Relaxed point defects in Be2GeSiN4 (I-4)

Each is one defect in a periodic cell, named by the atoms that it adds and removes. Nearby atoms may have rearranged, and its site needn't be the most stable one. Unless it was free, the lattice is the bulk crystal's, which may come from another functional.

One interstitial Si atom (Be24Ge12N48Si13, charge +4), relaxed in HSE06:
97
Lattice="-6.1724 -6.1724 -4.1333 6.1724 -6.1724 -4.1333 4.1149 -4.1149 8.2666" pbc="T T T"
Be 0.027 -10.275 -6.226
N 1.079 -11.259 -5.225
N -1.064 -9.278 -5.229
N 3.022 -9.277 -5.238
Ge -0.002 -12.327 -4.172
Be -2.066 -10.277 -4.168
Be 2.056 -10.272 -4.164
Ge 0.027 -8.197 -4.154
Ge 4.077 -8.225 -4.14
Ge -4.127 -8.216 -3.978
N -1.065 -11.247 -3.087
N 3.051 -11.248 -3.087
N 1.064 -9.289 -3.087
N 5.175 -9.297 -3.096
N -5.205 -7.104 -3.052
N -1.072 -7.133 -3.096
N 3.045 -7.121 -3.083
N -3.069 -5.201 -3.096
N 1.043 -5.193 -3.081
N 5.169 -5.177 -3.074
Be 2.112 -12.361 -2.159
Si -0.032 -10.219 -2.15
Si 4.118 -10.278 -2.103
Be -2.057 -8.195 -2.08
Be 2.055 -8.202 -2.095
Be 6.144 -8.219 -2.069
Si -0.019 -6.176 -2.078
Si 4.109 -6.168 -2.091
Si -4.121 -6.137 -2.067
Be 2.009 -4.26 -2.054
Be -2.098 -4.126 -2.079
N 1.036 -3.002 -1.173
N 3.14 -13.33 -1.108
N 0.969 -11.292 -1.118
N 5.087 -11.337 -1.118
N -0.968 -9.21 -1.093
N 3.145 -9.203 -1.122
N -3.143 -7.214 -1.104
N 0.968 -7.223 -1.102
N 5.081 -7.212 -1.098
N -0.973 -5.09 -1.101
N 3.129 -5.094 -1.111
Si -0.005 -12.334 -0.18
Ge 2.115 -14.455 -0.08
Be 4.147 -12.332 -0.053
Ge -2.119 -10.21 -0.076
Ge 6.165 -10.289 -0.045
Ge 2.109 -10.212 -0.017
Be -4.122 -8.211 -0.046
Be -0.002 -8.196 -0.027
Be 4.12 -8.204 -0.038
Ge -2.061 -6.156 -0.028
Ge 2.045 -6.167 -0.029
Be -0.044 -4.142 0.017
N 5.107 -13.3 1.045
N 1.006 -13.214 0.998
N 7.226 -11.356 1.042
N 3.155 -11.329 1.019
N 5.109 -9.193 1.031
N -0.998 -7.242 1.038
N 3.118 -7.235 1.045
N 7.231 -7.237 1.046
N 0.996 -5.068 1.033
N -3.116 -9.198 1.064
N 1.008 -9.181 1.051
N 3.132 -3.153 1.079
Si 2.223 -12.3 2.046
Si 6.171 -12.33 2.036
Be 4.151 -10.259 2.035
Be 8.205 -10.287 2.025
Si 6.2 -8.268 1.975
Si -2.042 -8.207 2.027
Si 2.059 -8.186 2.044
Be -0.012 -6.16 2.032
Be 4.062 -6.126 1.979
Be -0.011 -12.319 2.054
Be 0.061 -10.097 2.098
Si 2.035 -4.121 2.052
N 1.013 -11.365 2.962
N 5.201 -11.262 3.026
N -1.076 -9.274 3.026
N 3.015 -9.29 3.018
N 7.132 -9.275 3.034
N 1.074 -7.151 3.026
N 5.193 -7.201 3.012
N 3.031 -5.174 3.035
N 1.082 -3.046 3.031
Be -2.055 -10.272 4.107
Be 6.169 -10.289 4.104
Be 2.068 -10.247 4.148
Ge 4.061 -8.274 4.126
Ge 0.001 -8.197 4.118
Be 2.017 -6.159 4.092
N 5.15 -5.287 5.125
N 3.004 -7.167 5.159
Si 3.936 -6.194 6.185
N 3.111 -5.091 7.171

One interstitial Si atom (Be24Ge12N48Si13, charge +3, atomic moments summing to 0.5 μB), loosely relaxed in HSE06:
97
Lattice="-6.1724 -6.1724 -4.1333 6.1724 -6.1724 -4.1333 4.1149 -4.1149 8.2666" pbc="T T T"
Be 0.02 -10.275 -6.227
N 1.079 -11.257 -5.228
N -1.066 -9.28 -5.236
N 3.021 -9.278 -5.237
Ge 0.003 -12.328 -4.168
Be -2.062 -10.279 -4.17
Be 2.052 -10.272 -4.159
Ge 0.025 -8.205 -4.154
Ge 4.068 -8.224 -4.132
Ge -4.123 -8.219 -3.979
N -1.064 -11.245 -3.101
N 3.06 -11.246 -3.094
N 1.057 -9.297 -3.085
N 5.177 -9.297 -3.098
N -5.203 -7.102 -3.053
N -1.072 -7.127 -3.106
N 3.039 -7.119 -3.077
N -3.069 -5.199 -3.096
N 1.044 -5.198 -3.079
N 5.155 -5.163 -3.077
Be 2.121 -12.351 -2.147
Si 4.122 -10.278 -2.105
Si -0.04 -10.234 -2.117
Be -2.053 -8.184 -2.08
Be 2.051 -8.206 -2.094
Be 6.144 -8.216 -2.07
Si -0.019 -6.182 -2.082
Si 4.109 -6.162 -2.093
Si -4.12 -6.134 -2.066
Be -2.093 -4.123 -2.079
Be 1.999 -4.267 -2.048
N 3.145 -13.339 -1.118
N 1.043 -11.284 -1.133
N 5.089 -11.337 -1.118
N 3.159 -9.193 -1.125
N -0.959 -9.138 -1.12
N -3.146 -7.212 -1.107
N 0.974 -7.219 -1.102
N 5.084 -7.206 -1.102
N -0.973 -5.096 -1.106
N 3.128 -5.093 -1.11
N 1.032 -3.037 -1.147
Si -0.133 -12.181 -0.239
Ge 2.084 -14.418 -0.072
Be 4.148 -12.337 -0.058
Ge -2.045 -10.271 -0.144
Be 4.105 -16.435 -0.022
Ge 6.168 -10.287 -0.043
Ge 2.13 -10.212 -0.02
Be -4.104 -8.231 -0.044
Be 0 -8.189 -0.033
Be 4.124 -8.199 -0.04
Ge -2.057 -6.163 -0.028
Ge 2.049 -6.169 -0.024
Be -0.035 -4.141 0.005
N 5.108 -13.301 1.046
N 0.986 -13.175 0.967
N 7.225 -11.358 1.044
N 3.168 -11.328 1.027
N -3.079 -9.237 1.024
N 1.002 -9.198 1.049
N 5.112 -9.192 1.031
N -0.997 -7.244 1.043
N 3.115 -7.243 1.044
N 0.988 -5.072 1.028
N 7.236 -7.241 1.051
N 3.13 -3.157 1.086
Si 2.213 -12.305 2.032
Si 6.17 -12.33 2.037
Be 4.152 -10.26 2.038
Be 8.225 -10.284 2.013
Si 6.197 -8.266 1.987
Si -2.049 -8.23 2.013
Si 2.052 -8.197 2.04
Be -0.013 -6.165 2.032
Be 4.071 -6.124 1.998
Be 0.019 -10.141 2.09
Si 2.024 -4.124 2.053
N 1.027 -11.375 2.978
N 5.203 -11.264 3.028
N -1.083 -9.275 3.034
N 3.01 -9.291 3.02
N 7.142 -9.276 3.029
N 1.071 -7.16 3.026
N 5.179 -7.224 3.015
N 2.988 -5.189 3.024
N 1.076 -3.041 3.027
Be 2.063 -10.255 4.134
Be 6.172 -10.287 4.1
Ge 4.064 -8.274 4.126
Ge -0.005 -8.203 4.114
Be 2.016 -6.158 4.093
N 3.022 -7.153 5.171
N 5.159 -5.243 5.279
Si 3.948 -6.185 6.222
Be 6.175 -6.189 6.19
N 3.099 -5.093 7.194

One interstitial Si atom (Be24Ge12N48Si13, charge +2), loosely relaxed in HSE06:
97
Lattice="-6.1724 -6.1724 -4.1333 6.1724 -6.1724 -4.1333 4.1149 -4.1149 8.2666" pbc="T T T"
N -0.984 -11.356 -7.207
Be 0.045 -10.289 -6.216
N 1.102 -11.268 -5.223
N -0.997 -9.299 -5.194
N 3.038 -9.281 -5.241
Ge 0.022 -12.334 -4.161
Be -2.036 -10.284 -4.158
Be 2.075 -10.277 -4.159
Ge 0.063 -8.195 -4.144
Ge 4.086 -8.228 -4.135
Ge -4.106 -8.22 -3.999
N 1.084 -13.42 -3.081
N 3.071 -11.256 -3.086
N -1.043 -11.245 -3.095
N 1.104 -9.292 -3.088
N 5.183 -9.304 -3.095
N -5.185 -7.108 -3.056
N -1.042 -7.096 -3.132
N 3.062 -7.124 -3.072
N -3.053 -5.199 -3.104
N 1.076 -5.194 -3.085
Be 2.118 -12.364 -2.126
Si 4.133 -10.286 -2.101
Si -0.024 -10.193 -2.127
Be 2.077 -8.21 -2.085
Be 6.156 -8.216 -2.073
Be -2.04 -8.142 -2.122
Si 0.005 -6.17 -2.091
Si 4.139 -6.171 -2.087
Si -4.105 -6.138 -2.076
Be 2.098 -4.271 -2.073
Be -2.073 -4.119 -2.091
N -0.952 -9.03 -1.212
N 3.164 -13.363 -1.128
N 1.018 -11.288 -1.116
N 5.103 -11.34 -1.111
N 3.167 -9.217 -1.106
N -3.134 -7.207 -1.115
N 0.995 -7.213 -1.113
N 5.103 -7.22 -1.092
N -0.968 -5.098 -1.118
N 3.166 -5.121 -1.086
N 1.043 -3.087 -1.108
Si -0.397 -11.94 -0.318
Ge -2.017 -10.277 -0.321
Be 4.16 -12.352 -0.06
Be -4.078 -8.247 -0.056
Be 0.002 -8.181 -0.057
Ge 2.096 -14.411 -0.045
Ge 6.18 -10.281 -0.036
Ge 2.123 -10.247 -0.003
Be 4.133 -8.214 -0.031
Ge -2.044 -6.166 -0.032
Ge 2.056 -6.169 -0.027
Be -0.015 -4.138 -0.024
N 5.126 -13.309 1.047
N 3.181 -11.355 1.037
N 7.238 -11.361 1.038
N -3.03 -9.28 0.97
N 1.001 -9.212 1.046
N 5.131 -9.186 1.048
N -0.987 -7.25 1.038
N 3.112 -7.26 1.034
N 0.965 -5.082 1.003
N 1.091 -13.319 1.114
N 3.13 -3.159 1.078
Si 6.189 -12.333 2.031
Be 4.165 -10.264 2.04
Be 8.267 -10.295 1.992
Si -2.034 -8.268 1.991
Si 2.052 -8.212 2.035
Si 6.218 -8.248 2.013
Be -0.007 -6.173 2.026
Be 4.035 -6.127 1.976
Si 1.989 -4.116 2.016
Si 2.252 -12.363 2.06
Be 0.022 -10.204 2.094
N 1.091 -11.394 3.005
N 5.232 -11.262 3.025
N -1.069 -9.29 3.036
N 3.031 -9.284 3.016
N 7.172 -9.275 3.027
N 1.075 -7.173 3.021
N 5.179 -7.202 3.023
N 2.905 -5.196 2.955
N 1.069 -3.034 3.018
Be -2.055 -10.27 4.115
Be 2.081 -10.264 4.109
Be 6.201 -10.282 4.096
Ge 4.085 -8.264 4.132
Ge 0.001 -8.215 4.105
Be 2.024 -6.152 4.078
N 3.051 -7.135 5.173
N 5.261 -5.302 5.44
Be 6.251 -6.287 6.169
Si 4.004 -6.186 6.243
N 3.115 -5.103 7.202

One interstitial Si atom (Be24Ge12N48Si13), loosely relaxed in HSE06:
97
Lattice="-6.1724 -6.1724 -4.1333 6.1724 -6.1724 -4.1333 4.1149 -4.1149 8.2666" pbc="T T T"
Be 0.049 -10.305 -6.199
N 1.108 -11.302 -5.236
N -0.97 -9.311 -5.155
N 3.032 -9.285 -5.239
Be 2.077 -10.287 -4.177
Ge 0.072 -8.153 -4.157
Ge 4.046 -8.246 -4.079
Be 6.147 -6.169 -4.123
N -1.062 -11.252 -3.133
N 3.116 -11.263 -3.149
N 1.107 -9.242 -3.133
N -5.167 -7.143 -3.09
N -1.046 -7.089 -3.132
N -3.052 -5.203 -3.105
N 1.08 -5.178 -3.082
N 5.178 -5.191 -3.05
N 5.147 -9.322 -3.045
N 3.026 -7.129 -3.03
Be 2.154 -12.37 -2.248
Si -0.024 -10.175 -2.211
Si 4.084 -10.304 -2.06
Be -2.046 -8.18 -2.12
Be 6.161 -8.239 -2.087
Si -4.101 -6.178 -2.101
Si 0.013 -6.154 -2.099
Si 4.113 -6.171 -2.064
Be -2.062 -4.122 -2.09
Be 2.057 -8.237 -2.041
Be 2.069 -4.181 -2.007
N 1.142 -11.286 -1.522
N -0.947 -9.071 -1.19
N 3.132 -13.342 -1.113
N 5.093 -11.359 -1.097
N -3.124 -7.229 -1.127
N 0.977 -7.205 -1.099
N 5.088 -7.245 -1.099
N -0.962 -5.106 -1.118
N 3.146 -5.137 -1.051
N 3.09 -9.289 -1.042
N 0.941 -3.159 -1.036
Si -0.123 -11.899 -0.505
Ge -1.889 -10.377 -0.155
Be -4.061 -8.279 -0.059
Ge -2.022 -6.186 -0.058
Ge 2.072 -14.399 -0.007
Be 4.141 -12.347 -0.038
Ge 1.93 -10.421 0.037
Ge 6.186 -10.295 -0.047
Be 4.091 -8.264 -0.03
Be -0.003 -8.183 -0.049
Ge 2.05 -6.181 -0.003
Ge 6.187 -6.188 -0.04
Be -0.021 -4.14 0.018
Be 4.122 -4.125 -0.021
Ge 2.046 -2.083 -0.006
N 7.246 -11.361 1.042
N -3.044 -9.259 0.995
N 5.136 -9.205 1.036
N 7.263 -7.297 1
N 3.125 -3.143 1.045
N 5.126 -13.301 1.075
N 3.179 -11.396 1.055
N 0.965 -9.16 1.065
N -0.997 -7.25 1.055
N 3.123 -7.262 1.051
N 0.988 -5.096 1.059
Be 0.301 -11.98 1.453
Si 6.196 -12.321 2.041
Be 4.152 -10.262 2.017
Be 8.272 -10.296 2.025
Si 6.231 -8.27 1.996
Si -2.07 -8.244 2.013
Si 2.055 -8.211 2.037
Be -0.005 -6.174 2.045
Be 4.072 -6.126 1.987
Si 2.053 -4.118 2.039
Si 2.253 -12.416 2.101
Be -0.08 -10.107 2.128
N 1.09 -11.366 2.948
N 5.24 -11.233 3.014
N 3.054 -9.259 3.023
N 7.175 -9.278 3.04
N 1.09 -7.163 3.044
N 5.238 -7.195 2.99
N 2.995 -5.187 3.007
N 1.086 -3.056 3.014
N -1.111 -9.227 3.097
Be 6.197 -10.263 4.116
Be 2.086 -10.249 4.088
Ge 0.005 -8.191 4.131
Ge 4.125 -8.212 4.135
Be 2.062 -6.149 4.101
N 3.055 -7.136 5.198
N 7.271 -7.281 5.411
N 5.025 -5.128 5.591
Si 3.996 -6.203 6.334
N 3.043 -5.122 7.275

One interstitial Si atom (Be24Ge12N48Si13, charge -1, atomic moments summing to 0.6 μB), loosely relaxed in HSE06:
97
Lattice="-6.1724 -6.1724 -4.1333 6.1724 -6.1724 -4.1333 4.1149 -4.1149 8.2666" pbc="T T T"
Be -0.019 -12.323 -8.243
Be 0.035 -10.28 -6.184
N 1.104 -11.296 -5.227
N 3.042 -9.273 -5.234
N -0.976 -9.281 -5.142
Be -2.057 -10.28 -4.165
Be 2.078 -10.282 -4.175
Ge 0.072 -8.133 -4.156
Ge -4.105 -8.224 -4.131
Ge 4.058 -8.238 -4.075
N 3.118 -11.268 -3.158
N -1.082 -11.248 -3.159
N 1.109 -9.227 -3.144
N -5.166 -7.134 -3.07
N -1.029 -7.083 -3.103
N -3.04 -5.177 -3.072
N 1.088 -5.153 -3.082
N 5.138 -9.324 -3.031
N 3.027 -7.128 -3.026
N 5.171 -5.182 -3.04
Be 2.146 -12.38 -2.264
Si -0.023 -10.172 -2.244
Be -2.035 -8.195 -2.103
Be 6.16 -8.239 -2.081
Si -4.095 -6.168 -2.09
Si 4.108 -6.167 -2.06
Si 0.024 -6.137 -2.095
Be -2.043 -4.1 -2.08
Si 4.062 -10.311 -2.047
Be 2.051 -8.254 -2.031
Be 2.075 -4.152 -1.987
N 1.101 -11.306 -1.612
N -0.933 -9.112 -1.171
N 3.125 -13.335 -1.107
N 5.089 -11.378 -1.109
N 5.077 -7.252 -1.099
N -3.114 -7.229 -1.125
N 0.968 -7.204 -1.102
N -0.951 -5.092 -1.11
N 3.047 -9.328 -1.032
N 3.137 -5.138 -1.048
N 0.953 -3.136 -1.016
Si -0.189 -12.031 -0.703
Ge -1.848 -10.434 -0.125
Ge 6.19 -10.324 -0.072
Be -4.048 -8.291 -0.061
Ge -2.01 -6.185 -0.056
Ge 2.06 -14.369 0.018
Be 4.137 -12.34 -0.013
Be 4.06 -8.297 -0.041
Be 0.004 -8.2 -0.032
Ge 2.035 -6.184 -0.009
Ge 6.179 -6.193 -0.043
Be -0.015 -4.122 0.027
Ge 1.841 -10.511 0.096
N 7.253 -11.357 1.047
N -3.036 -9.263 1
N 5.133 -9.248 0.992
N 3.096 -7.273 1.026
N 7.262 -7.322 0.975
N 5.132 -13.292 1.094
N 3.219 -11.39 1.092
N 0.954 -9.138 1.091
N -0.997 -7.253 1.058
N 0.987 -5.094 1.06
N 3.129 -3.139 1.054
Be 0.273 -12.051 1.172
N 1.136 -13.446 1.349
N -1.092 -11.226 1.52
Si 6.222 -8.316 1.941
Be 4.028 -6.147 1.937
Be 4.153 -10.268 2.01
Be 8.284 -10.285 2.031
Si -2.064 -8.251 2.028
Si 2.049 -8.216 2.041
Be -0.005 -6.181 2.046
Si 2.062 -4.119 2.038
Si 2.217 -12.351 2.139
Si 6.2 -12.308 2.052
Be -0.026 -10.144 2.188
N 5.136 -7.271 2.809
N 5.255 -11.215 3.028
N 3.05 -9.258 3.034
N 7.169 -9.257 3.048
N 2.99 -5.19 3.006
N 1.089 -3.062 3.01
N 1.137 -11.299 3.07
N -1.103 -9.207 3.13
N 1.099 -7.154 3.06
Be 6.202 -10.25 4.123
Be 2.087 -10.247 4.119
Ge 4.13 -8.202 4.114
Be 2.075 -6.144 4.105
Ge 0.015 -8.177 4.151
N 3.096 -7.104 5.196
Si 4.047 -6.162 6.334
N 3.053 -5.112 7.28

One interstitial Si atom (Be24Ge12N48Si13, charge -2), loosely relaxed in HSE06:
97
Lattice="-6.1724 -6.1724 -4.1333 6.1724 -6.1724 -4.1333 4.1149 -4.1149 8.2666" pbc="T T T"
N -0.974 -11.316 -7.212
Be -0.043 -10.296 -6.222
N 2.697 -9.421 -5.284
N 0.987 -11.395 -5.224
N -1.11 -9.302 -5.21
Be 1.913 -10.489 -4.174
Ge -4.073 -8.255 -4.133
Ge -0.065 -8.23 -4.127
Be -2.076 -6.159 -4.121
Be 1.935 -6.154 -4.1
Ge 4.994 -7.9 -3.869
Si 3.058 -8.623 -3.792
N 2.987 -11.363 -3.075
N 0.975 -9.345 -3.069
N -5.091 -7.146 -3.074
N -1.083 -7.133 -3.037
N -3.055 -5.174 -3.037
N 0.981 -5.151 -3.044
N 2.61 -7.126 -2.947
Si 4.016 -10.092 -2.26
Si 4.162 -6.391 -2.251
Be 2.053 -12.385 -2.081
Si -0.037 -10.321 -2.061
Be -2.063 -8.242 -2.055
Si -4.1 -6.184 -2.059
Be 2.09 -4.158 -2.079
Si -0.032 -6.149 -2.034
Be -2.105 -4.063 -1.998
Be 6.289 -8.307 -1.94
Be 1.898 -8.196 -1.887
N 3.116 -13.354 -1.092
N 0.973 -11.359 -1.094
N 5.022 -11.307 -1.131
N -0.979 -9.238 -1.067
N -3.128 -7.243 -1.073
N 3.199 -5.195 -1.144
N 1.029 -3.126 -1.1
N 3.082 -9.203 -0.99
N 5.074 -7.333 -1.016
N 0.864 -7.208 -0.973
N -1 -5.085 -1.039
Be 4.085 -12.317 -0.072
Be 0.023 -12.362 -0.036
Ge -2.042 -10.292 0.02
Ge 2.039 -10.301 0.01
Ge 6.132 -10.317 -0.033
Be 4.096 -8.275 0.042
Be -4.084 -8.248 0.041
Ge 6.109 -6.259 0.022
Ge -2.063 -6.185 0.022
Ge 2.121 -6.2 -0.03
Be 0.098 -4.163 0.038
Be 4.11 -4.183 -0.042
Be -0.032 -8.224 0.05
N 5.04 -13.293 1.002
N -0.909 -11.386 1.001
N 0.993 -13.331 1.06
N 3.089 -11.386 1.072
N 7.199 -11.385 1.096
N -3.082 -9.188 1.087
N 0.987 -9.204 1.09
N 5.104 -9.247 1.098
N 3.126 -7.28 1.097
N 7.212 -7.303 1.099
N -0.997 -7.248 1.096
N 1.089 -5.154 1.077
N 5.09 -5.127 1.086
N 3.136 -3.177 1.076
N -0.594 -3.268 1.216
Si 6.069 -12.343 2.023
Si 2.046 -12.364 2.052
Be 0.025 -10.277 2.062
Be 4.075 -10.292 2.061
Be 8.265 -10.312 2.082
Si 6.164 -8.284 2.084
Si -2.042 -8.212 2.082
Si 2.04 -8.218 2.069
Be 4.111 -6.199 2.082
Be -0.015 -6.133 2.063
Si 2.081 -4.144 2.082
N 5.116 -11.285 3.044
N -0.996 -9.213 3.046
N 1.101 -11.293 3.056
N 2.998 -9.279 3.069
N 7.138 -9.329 3.092
N 5.193 -7.204 3.062
N 1.106 -7.139 3.073
N 3.058 -5.189 3.086
N 1.185 -3.099 3.157
Be -1.947 -10.151 4.091
Ge 4.062 -8.204 4.146
Ge 8.232 -8.239 4.134
Ge 0.027 -8.175 4.155
Be 2.055 -6.151 4.164
N 3.043 -7.106 5.243
Si 4.208 -6.16 6.148
N 3.44 -4.924 7.007

Be in place of one Ge atom (Be25Ge11N48Si12, charge -2), loosely relaxed in r2SCAN:
96
Lattice="-6.1724 -6.1724 -4.1333 6.1724 -6.1724 -4.1333 4.1149 -4.1149 8.2666" pbc="T T T"
Be 0.018 -10.348 -6.141
N 1.039 -11.322 -5.166
N -1.085 -9.285 -5.209
N 3.03 -9.29 -5.213
Be 2.001 -10.342 -4.153
Be 2.005 -14.346 -4.118
Ge -4.113 -8.226 -4.117
Ge 0.006 -8.244 -4.131
Ge 4.108 -8.229 -4.124
Be -2.065 -6.172 -4.122
Be 6.172 -6.174 -4.122
N -1.023 -11.308 -3.105
N 3.059 -11.259 -3.059
N 1.064 -9.316 -3.053
N 5.175 -9.318 -3.058
N -5.177 -7.142 -3.059
N -1.055 -7.143 -3.059
N 1.06 -5.199 -3.058
N 5.18 -5.203 -3.06
N 3.066 -7.133 -3.05
N -3.064 -5.211 -3.046
Be 2 -12.366 -2.126
Si -0.022 -10.348 -2.126
Si 4.112 -10.287 -2.073
Be -2.06 -8.232 -2.063
Be 2.062 -8.233 -2.075
Si 0.002 -6.172 -2.069
Be -2.066 -4.12 -2.067
Be 2.073 -4.121 -2.062
Be 6.152 -8.172 -2.01
Si -4.175 -6.151 -2.01
Si 4.176 -6.196 -2.015
N 3.146 -13.346 -1.076
N 0.97 -11.351 -1.077
N 5.088 -11.346 -1.077
N -0.961 -9.238 -1.09
N 3.148 -9.227 -1.082
N -3.141 -7.235 -1.084
N 0.973 -7.229 -1.078
N -0.969 -5.115 -1.077
N 3.145 -5.111 -1.083
N 0.975 -3.114 -1.075
N 5.135 -7.196 -1.032
Be 4.113 -12.35 -0.002
Be 0.005 -12.345 -0.013
Ge -2.057 -10.28 -0.013
Ge 2.056 -10.289 -0.019
Ge 6.17 -10.272 0.002
Be -0.001 -8.24 -0.016
Be 4.173 -8.178 -0.021
Ge -2.071 -6.175 -0.004
Ge 2.073 -6.171 -0.005
Be 6.173 -6.173 -0.002
Be 4.168 -4.171 0.019
Be -0.001 -4.111 0.005
N 7.198 -7.21 1.028
N 1.002 -13.316 1.076
N 5.114 -13.313 1.076
N 3.116 -11.37 1.074
N 7.232 -11.373 1.073
N -3.115 -9.201 1.076
N 1.001 -9.204 1.073
N 5.111 -9.201 1.082
N -0.998 -7.262 1.071
N 3.114 -7.262 1.074
N 1.001 -5.088 1.075
N 3.119 -3.148 1.078
Si 6.201 -8.171 2.008
Be 4.178 -6.154 2.005
Si 2.064 -12.35 2.068
Si 6.174 -12.348 2.066
Be 0.002 -10.288 2.064
Be 4.126 -10.28 2.061
Be 8.226 -10.276 2.065
Si -2.062 -8.23 2.066
Si 2.062 -8.228 2.06
Be -0.001 -6.173 2.064
Si 2.059 -4.111 2.07
N 7.138 -9.277 3.046
N 1.086 -11.287 3.056
N 5.205 -11.287 3.058
N -1.082 -9.29 3.054
N 3.027 -9.288 3.058
N 1.085 -7.175 3.056
N 5.207 -7.165 3.054
N 3.028 -5.175 3.055
N 1.086 -3.058 3.056
Be 6.188 -10.279 4.13
Ge 0 -8.236 4.145
Ge 4.129 -8.224 4.119
Ge 8.234 -8.241 4.133
Be 2.062 -6.169 4.127
N 3.06 -7.146 5.206
N 5.173 -5.201 5.208
Si 4.116 -6.172 6.2
N 3.142 -5.116 7.189

Be in place of one Ge atom (Be25Ge11N48Si12), loosely relaxed in r2SCAN:
96
Lattice="-6.1724 -6.1724 -4.1333 6.1724 -6.1724 -4.1333 4.1149 -4.1149 8.2666" pbc="T T T"
N -1.021 -11.303 -7.331
Be -0.086 -10.347 -6.239
N 0.572 -11.755 -5.378
N -1.081 -9.301 -5.209
N 3.002 -9.303 -5.163
Be -1.992 -10.347 -4.09
Ge -0.011 -8.239 -4.126
Ge 4.145 -8.213 -4.113
Be -2.079 -6.191 -4.111
Be -0.001 -12.34 -3.872
Be 2.191 -10.109 -3.91
N 1.063 -5.216 -3.056
N -1.025 -11.302 -3.043
N 3.064 -11.219 -3.042
N 1.061 -9.301 -3.027
N 5.198 -9.291 -3.026
N -1.07 -7.15 -3.044
N 3.13 -7.129 -2.997
N -3.13 -5.219 -2.998
Be 2.013 -12.344 -2.095
Si -0.029 -10.326 -2.075
Be -2.067 -8.241 -2.054
Be 6.273 -8.174 -2.101
Si -4.212 -6.283 -2.097
Si -0.002 -6.175 -2.064
Si 4.218 -6.061 -2.099
Be 2.069 -4.133 -2.087
Si 4.153 -10.274 -2.038
Be 2.082 -8.187 -2.028
Be -2.081 -4.138 -2.049
N 5.605 -6.757 -1.24
N 3.15 -13.303 -1.106
N 0.978 -11.336 -1.06
N 5.101 -11.349 -1.066
N -0.972 -9.225 -1.067
N -3.175 -7.231 -1.067
N 0.98 -7.224 -1.07
N -0.98 -5.115 -1.074
N 3.176 -5.114 -1.075
N 0.975 -3.157 -1.111
N 3.18 -9.2 -1.039
Ge 2.023 -14.355 -0.081
Ge 2.103 -2.124 -0.061
Be 4.113 -12.349 -0.001
Ge 2.046 -10.295 0.013
Ge 6.186 -10.281 0.005
Be -0.008 -8.228 -0.005
Be 8.169 -8.177 0.042
Ge -2.083 -6.165 -0.01
Ge 2.083 -6.168 -0.005
Be 0.013 -4.123 -0.001
Be 3.98 -8.389 0.22
N 1.028 -1.049 0.939
N 0.998 -13.308 1.065
N 5.1 -13.345 1.113
N 3.131 -11.375 1.077
N 7.216 -11.386 1.091
N -3.132 -9.193 1.085
N 0.993 -9.198 1.081
N 5.111 -9.202 1.086
N 3.116 -7.271 1.092
N -1.009 -7.244 1.062
N 7.198 -7.206 1.085
N 1.012 -5.092 1.073
N 3.133 -3.165 1.079
Si 6.182 -8.174 2.041
Si 2.072 -12.357 2.058
Si 6.156 -12.355 2.083
Be -0.007 -10.295 2.062
Be 4.111 -10.303 2.095
Be 8.214 -10.28 2.064
Si -2.066 -8.215 2.054
Si 2.035 -8.233 2.091
Be 0 -6.175 2.062
Be 4.16 -6.148 2.063
Si 2.066 -4.118 2.076
N 1.104 -11.293 3.037
N -1.082 -9.28 3.032
N 7.112 -9.287 3.036
N 5.205 -11.291 3.081
N 3.012 -9.295 3.075
N 1.068 -7.177 3.072
N 5.19 -7.172 3.078
N 3.018 -5.181 3.074
N 1.089 -3.051 3.059
Be 6.187 -10.271 4.143
Ge -0.023 -8.241 4.149
Ge 4.114 -8.236 4.14
Be 2.048 -6.179 4.142
Be 6.16 -6.165 4.139
Ge 4.099 -4.105 4.139
N 3.033 -7.165 5.218
N 5.16 -5.204 5.211
Si 4.109 -6.192 6.19
N 3.131 -5.127 7.166
Be 4.118 -4.117 8.199
